Relaxed structures: amorphous Mg48Al35Ta17 oxide

A learned potential made each cell by melting and quenching, and set its density. DFT then relaxed only the atoms.

A cell of the glass (Al12Mg16O49Ta6), relaxed in r2SCAN:
83
Lattice="9.9611 0 0 0 9.9611 0 0 0 9.9611" pbc="T T T"
Mg 1.485 9.547 0.051
Mg 2.448 2.634 0.381
Mg 9.083 7.223 0.395
O 7.554 8.416 0.921
O 8.512 5.154 1.13
O 4.442 8.195 1.139
Al 6.739 4.825 1.164
O 2.258 5.954 1.176
O 2.328 0.824 1.352
O 0.851 3.492 1.419
Al 6.07 7.84 1.679
Mg 6.518 1.505 1.834
O 5.948 6.108 2.048
O 8.339 0.828 2.157
O 3.306 3.232 2.156
O 6.123 3.467 2.187
Al 1.952 4.652 2.313
O 9.738 8.024 2.265
Mg 3.291 7.148 2.435
Mg 9.759 2.103 2.481
Al 8.335 9.111 2.575
O 4.923 0.647 2.809
Al 9.006 4.927 2.872
Ta 3.029 1.368 2.991
O 6.632 8.604 3.218
O 0.679 5.366 3.391
O 8.69 3.368 3.456
Ta 4.814 4.049 3.46
O 3.378 5.319 3.452
O 1.299 1.738 3.741
O 8.368 6.275 3.82
O 1.966 7.526 3.942
Ta 0.124 7.267 4.121
O 3.06 9.868 4.223
O 4.621 7.554 4.343
Mg 6.583 6.855 4.387
O 9.12 9.123 4.419
O 4.26 2.6 4.457
Ta 5.016 9.425 4.482
O 5.886 4.87 4.779
Mg 0.727 0.398 5.016
O 6.421 0.701 5.099
Mg 3.153 6.424 5.151
Mg 9.137 3.217 5.299
Al 7.871 9.801 5.711
O 9.037 1.336 5.816
O 6.939 8.185 5.885
O 0.215 7.219 6.053
Mg 5.059 1.81 6.174
O 8.293 4.643 6.276
O 4.352 9.783 6.305
Al 6.6 4.607 6.414
O 2.973 4.978 6.454
O 0.627 3.055 6.618
O 1.21 0.079 6.915
O 3.259 2.037 7.052
O 6.057 3.107 7.193
Mg 9.463 5.785 7.235
O 5.932 5.981 7.244
Al 2.951 0.3 7.286
Ta 2.247 3.622 7.491
Al 6.817 7.484 7.53
O 8.254 9.844 7.482
Ta 9.685 1.442 7.782
Mg 9.878 8.467 7.786
O 8.406 7.114 8.309
O 0.91 5.111 8.549
O 8.514 2.764 8.628
Mg 4.692 5.221 8.57
O 5.912 8.456 8.684
Al 6.721 2.826 8.829
O 3.544 6.797 8.825
O 1.183 2.32 8.877
O 3.144 9.594 8.879
O 3.29 3.922 9.093
O 9.743 0.198 9.282
Al 4.288 8.326 9.309
Mg 7.407 9.728 9.34
Al 1.967 6.312 9.445
O 0.891 7.715 9.443
O 6.244 4.371 9.55
Mg 9.813 3.865 9.744
O 6.433 1.429 9.813

A cell of the glass (Al12Mg16O49Ta6), relaxed in r2SCAN:
83
Lattice="9.9611 0 0 0 9.9611 0 0 0 9.9611" pbc="T T T"
Al 3.434 1.767 0.031
O 1.361 5.633 0.218
Al 5.941 9.576 0.367
O 7.321 0.781 0.483
Al 0.802 3.814 0.456
O 4.343 0.349 0.605
O 9.195 2.838 0.702
Mg 3.166 6.41 0.742
O 2.191 2.762 0.785
O 8.631 6.292 1.163
Al 5.175 3.731 1.392
Mg 8.711 9.599 1.492
O 6.95 3.862 1.573
O 0.457 8.334 1.634
O 5.906 8.343 1.623
O 4.095 5.054 1.807
O 2.898 7.39 2.39
Mg 4.157 9.309 2.42
O 4.484 2.558 2.476
Mg 2.69 3.547 2.527
O 0.499 3.894 2.456
Ta 8.595 3.153 2.592
Mg 8.558 6.703 3.049
O 8.979 1.378 3.154
Al 6.355 8.426 3.348
O 8.149 8.796 3.299
O 2.504 9.868 3.337
O 5.812 0.212 3.428
Ta 1.509 8.207 3.363
Mg 4.005 6.085 3.592
Al 5.441 1.837 3.747
O 8.543 4.657 3.791
O 0.234 6.87 4.03
O 6.891 6.592 4.054
O 4.787 7.977 4.121
O 6.868 2.871 4.201
O 2.547 4.479 4.299
Al 8.866 0.055 4.424
Mg 0.595 4.951 4.392
Al 6.811 4.742 4.532
O 5.011 4.731 4.745
O 0.518 9.423 4.897
Mg 2.376 0.681 5.131
O 4.258 1.87 5.072
O 2.422 7.429 5.093
Ta 3.6 3.653 5.736
Al 3.976 8.072 5.661
O 7.97 0.417 5.865
Mg 6.923 6.944 6.018
O 2.111 2.446 6.115
Mg 0.423 7.536 6.111
O 7.428 5.041 6.232
Mg 7.174 2.214 6.293
O 9.162 2.892 6.344
O 0.408 5.471 6.406
O 3.422 9.508 6.506
O 5.149 7.296 6.745
O 8.36 8.033 6.77
O 5.234 3.086 6.951
Mg 4.469 1.122 7.138
Ta 8.954 4.45 7.292
O 3.398 4.681 7.437
O 6.384 0.843 7.691
Mg 0.934 2.047 7.663
Ta 7.864 9.574 7.771
Mg 1.684 5.533 8.052
O 1.086 7.589 8.236
O 9.121 1.033 8.333
Al 4.949 4.161 8.307
Mg 2.625 8.985 8.356
O 2.707 1.097 8.52
Al 5.219 7.235 8.504
O 7.642 3.509 8.608
O 0.58 3.775 8.57
O 8.875 5.952 8.687
O 6.337 8.583 8.857
O 5.738 5.594 8.988
O 3.682 7.556 9.223
Al 8.127 2.041 9.465
O 8.837 8.719 9.509
O 4.689 3.108 9.722
Mg 7.477 5.152 9.943
Ta 9.831 7.164 9.876

A cell of the glass (Al11Mg16O45Ta5), relaxed in r2SCAN:
77
Lattice="9.6937 0 0 0 9.6937 0 0 0 9.6937" pbc="T T T"
O 0.701 6.802 0.28
O 8.918 0.253 0.508
O 5.898 2.977 0.586
Mg 2.141 1.794 0.772
O 2.092 3.758 0.808
O 7.02 5.197 0.945
Mg 2.702 7.025 0.942
O 1.921 8.924 1.049
O 4.017 0.911 1.055
Mg 8.853 6.074 1.411
O 7.195 7.936 1.374
O 4.273 7.88 1.786
Mg 5.724 6.583 2.02
Mg 7.998 1.17 2.125
Al 6.243 3.855 2.222
Al 1.854 4.43 2.429
O 0.134 4.763 2.494
Ta 3.398 9.417 2.467
O 2.354 6.113 2.629
O 6.284 2.035 2.842
O 4.966 4.886 2.794
O 2.302 1.325 2.877
O 9.431 2.094 2.925
O 9.336 7.395 2.88
Al 7.819 8.159 3.061
O 7.431 4.257 3.525
Al 9.078 3.646 3.617
Al 1.157 6.954 3.596
Mg 0.663 0.488 3.679
O 2.054 8.511 3.745
O 8.051 0.057 3.788
O 6.537 7.274 3.759
O 4.655 0.003 3.927
O 2.284 3.995 4.126
Mg 3.966 4.957 4.47
Ta 5.825 1.531 4.598
Mg 2.534 2.172 4.733
Mg 6.861 5.651 4.748
Mg 5.273 8.06 5.033
O 4.495 2.671 5.21
O 9.64 3.817 5.257
O 1.032 6.517 5.336
O 1.535 0.623 5.544
O 7.349 2.133 5.477
O 5.178 6.117 5.588
Al 8.06 0.263 5.722
O 8.755 8.309 5.767
Mg 2.065 8.421 5.868
O 6.262 9.633 5.913
Al 1.436 4.565 5.952
O 7.885 5.692 6.406
O 3.142 5.083 6.476
Mg 8.316 3.655 6.626
O 3.89 8.13 6.562
O 1.959 2.888 6.762
Ta 9.248 6.883 6.892
O 9.018 1.048 7.034
Al 1.091 1.368 7.089
Mg 3.937 3.265 7.166
O 0.546 5.243 7.466
Ta 4.421 6.329 7.463
Mg 5.056 9.466 7.538
O 1.096 8.19 7.627
O 4.453 1.616 8.049
O 5.384 4.691 8.025
O 5.674 7.577 8.407
O 7.903 3.309 8.475
O 8.459 7.821 8.526
Mg 8.151 1.416 8.728
O 1.378 0.873 8.779
O 3.2 6.232 8.913
O 6.461 0.338 9.14
Mg 1.566 5.097 9.09
Al 6.614 4.207 9.205
Al 6.964 8.319 9.382
Ta 0.555 8.747 9.387
Al 5.178 1.521 9.62

A cell of the glass (Al12Mg16O49Ta6), relaxed in r2SCAN:
83
Lattice="9.9611 0 0 0 9.9611 0 0 0 9.9611" pbc="T T T"
O 8.842 5.281 0.115
O 4.712 5.611 0.386
O 7.906 0.27 0.54
O 5.377 1.008 0.494
O 4.894 8.246 0.528
O 1.742 4.485 0.603
O 7.377 7.615 0.594
O 2.895 9.574 0.733
O 4.096 3.269 0.813
Mg 7.092 1.891 1.079
Al 0.62 3.157 1.141
Ta 3.59 1.361 1.19
Al 5.667 4.16 1.212
O 1.419 7.097 1.212
O 1.767 1.869 1.532
Al 7.926 8.881 1.646
Ta 1.311 8.862 1.678
Ta 5.556 7.145 1.848
O 6.524 5.478 2.06
Mg 8.452 5.165 2.175
Mg 2.281 5.622 2.346
O 6.287 2.927 2.468
O 9.49 3.522 2.471
O 9.448 8.788 2.491
O 6.472 8.667 2.775
O 4.062 6.775 2.913
O 4.024 1.246 3.127
O 2.167 8.968 3.307
O 2.3 4.036 3.59
O 1.352 6.401 3.927
O 8.428 6.182 3.981
Mg 5.337 9.782 3.99
Mg 9.81 7.617 4.083
Al 6.163 2.822 4.186
Mg 9.52 2.882 4.342
Mg 3.004 7.529 4.41
O 1.206 1.65 4.53
Ta 2.989 2.426 4.461
O 4.684 3.422 4.821
O 7.564 3.595 4.904
O 6.34 1.2 4.981
Al 1.6 5.031 5.056
O 8.946 1.208 5.503
O 4.947 8.479 5.466
O 9.882 4.595 5.551
Ta 8.032 5.287 5.645
O 0.366 8.775 5.667
Al 0.62 0.572 5.811
O 5.987 5.689 5.859
O 3.384 1.24 5.951
O 2.392 3.686 6.005
O 2.734 6.306 6.035
O 7.904 7.388 6.221
Mg 4.244 4.683 6.321
Al 6.078 7.375 6.335
Ta 7.419 1.084 6.654
Mg 4.241 9.729 6.851
Al 9.254 8.237 6.963
Mg 2.565 2.399 7.444
O 1.08 0.874 7.515
Al 2.048 7.091 7.458
O 8.033 5.051 7.643
O 8.364 9.626 7.641
O 5.801 0.595 7.73
O 7.847 2.427 7.779
O 0.335 7.187 7.913
O 2.916 8.615 7.927
O 4.02 3.782 8.134
O 5.897 7.548 8.08
O 2.625 6.06 8.757
Mg 5.154 2.287 8.857
Al 2.069 9.95 8.872
O 3.185 1.384 9.01
Al 8.3 3.838 9.011
Mg 7.47 6.43 9.022
Mg 9.308 0.838 9.102
Mg 4.219 7.198 9.081
Mg 6.245 9.333 9.424
Al 3.35 4.58 9.617
O 9.541 2.704 9.713
Mg 0.688 6.017 9.657
O 6.697 3.467 9.843
O 0.627 9.554 9.846

A cell of the glass (Al12Mg16O49Ta6), relaxed in r2SCAN:
83
Lattice="9.9611 0 0 0 9.9611 0 0 0 9.9611" pbc="T T T"
Mg 1.79 3.664 0.066
O 3.738 6.959 0.068
Ta 7.937 4.256 0.156
O 8.426 9.305 0.498
O 3.577 9.463 0.492
O 7.338 2.51 0.626
O 9.819 4.14 0.59
Al 4.772 5.619 0.919
Mg 2.121 7.814 0.888
Ta 2.994 1.093 1.403
O 0.21 7.517 1.353
O 1.101 0.684 1.502
Mg 6.657 8.632 1.482
Mg 9.546 5.786 1.799
O 5.663 6.928 1.936
O 7.673 5.056 2.008
O 2.282 3.01 2.053
Mg 9.646 9.271 2.206
O 4.762 1.601 2.279
O 4.936 4.703 2.525
Mg 6.945 1.884 2.552
Mg 0.554 2.281 2.584
O 2.522 6.468 2.698
O 7.95 0.078 3.005
O 3.067 9.821 3.102
O 8.695 2.687 3.197
Mg 3.085 4.487 3.182
O 5.533 9.067 3.253
Ta 6.402 5.82 3.41
Mg 4.065 7.699 3.411
O 9.929 5.245 3.638
Al 4.679 0.577 3.76
O 0.711 8.51 3.839
O 7.481 7.35 4.047
O 0.868 1.202 4.277
Al 8.816 4.01 4.344
Ta 1.299 6.663 4.345
Al 6.998 9.193 4.347
Mg 8.854 1.234 4.581
O 6.221 1.1 4.732
O 5.052 6.389 4.714
O 7.195 4.6 4.773
Ta 1.954 9.748 4.872
O 2.233 4.987 5.025
O 2.751 7.828 5.062
O 3.768 0.654 5.348
O 8.461 9.511 5.543
O 9.056 2.956 5.772
O 0.179 6.733 5.866
O 5.974 8.757 5.911
Mg 8.307 7.368 6.015
Al 5.316 7.161 6.291
Ta 5.483 0.693 6.692
Mg 6.686 4.169 6.744
O 1.366 9.623 6.663
Al 2.165 4.687 6.774
O 6.774 6.33 7.077
O 5.512 2.531 7.196
Al 8.69 9.827 7.235
O 3.865 4.612 7.302
Al 9.579 2.893 7.433
Mg 1.045 7.713 7.403
O 1.258 3.425 7.648
O 4.288 7.3 7.687
O 7.112 0.502 7.753
O 1.834 6.021 7.926
O 8.925 8.21 7.867
O 4.334 9.951 7.974
O 9.559 1.207 8.133
O 8.195 3.779 8.222
Mg 1.596 0.445 8.532
Mg 4.122 3.091 8.52
Al 3.48 5.905 8.542
Al 6.91 6.756 8.848
Al 4.434 8.497 9.11
O 1.164 8.566 9.204
Mg 7.958 0.979 9.504
O 2.761 1.889 9.54
O 6.133 8.193 9.501
O 6.172 5.251 9.655
O 8.456 6.383 9.651
Al 9.429 8.009 9.69
O 3.597 4.544 9.879

A cell of the glass (Al11Mg16O45Ta5), relaxed in r2SCAN:
77
Lattice="9.6937 0 0 0 9.6937 0 0 0 9.6937" pbc="T T T"
Mg 0.906 0.75 0.2
Mg 6.226 8.521 0.434
O 0.473 2.759 0.478
Mg 0.932 4.759 0.511
Ta 4.178 5.56 0.656
O 5.996 4.706 1.304
O 5.901 0.491 1.43
O 3.501 7.31 1.356
O 0.645 6.326 1.708
O 7.521 7.678 1.698
O 8.985 0.423 1.841
Ta 9.387 8.134 1.864
Al 7.312 0.973 2.317
O 3.492 4.706 2.302
Mg 4.269 1.194 2.366
Mg 0.122 2.357 2.448
O 7.796 2.704 2.473
O 1.411 8.74 2.612
O 2.339 2.023 2.734
Al 6.381 3.729 2.766
Al 3.263 7.854 3.029
Al 2.587 3.622 3.377
Mg 6.872 6.77 3.382
O 5.288 2.499 3.505
O 0.866 4.239 3.525
Al 0.81 6.05 3.478
O 3.728 9.471 3.549
O 4.938 7.247 3.57
O 9.065 7.128 3.73
O 7.136 0.211 3.927
Mg 1.922 0.462 4.041
O 6.409 4.936 4.06
O 2.294 6.769 4.234
Mg 4.421 5.577 4.382
O 0.199 1.589 4.562
Mg 5.403 8.943 4.566
O 3.316 3.94 4.951
Al 8.302 0.879 5.065
Mg 9.406 3.495 5.139
Al 5.71 2.13 5.217
O 7.492 2.447 5.417
Mg 8.656 7.397 5.641
O 6.626 7.545 5.648
O 8.857 5.3 5.751
O 4.969 0.685 5.861
Mg 6.976 4.521 5.953
O 2.137 9.611 6.075
O 8.786 9.358 6.198
Mg 2.173 7.46 6.261
O 4.525 5.773 6.421
O 5.39 3.275 6.566
Mg 0.884 1.391 6.693
Ta 3.428 4.202 6.89
O 1.893 5.304 6.875
O 2.824 2.309 7.142
O 0.114 3.23 7.072
O 0.23 7.288 7.231
O 4.129 8.183 7.243
Al 0.116 5.332 7.276
Ta 3.628 0.415 7.421
Ta 5.883 7.162 7.358
O 6.85 5.587 7.591
Al 8.971 8.843 7.962
O 9.428 0.927 8.347
Al 5.662 2.794 8.309
O 7.205 8.35 8.295
O 4.938 1.228 8.512
Al 9.074 2.805 8.66
O 7.3 3.023 8.829
O 4.446 4.09 8.777
O 9.203 4.915 8.907
O 2.512 9.592 8.956
Mg 7.267 4.974 9.411
O 2.519 5.645 9.425
O 5.361 6.798 9.377
Mg 2.108 7.686 9.687
O 0.16 8.37 9.688
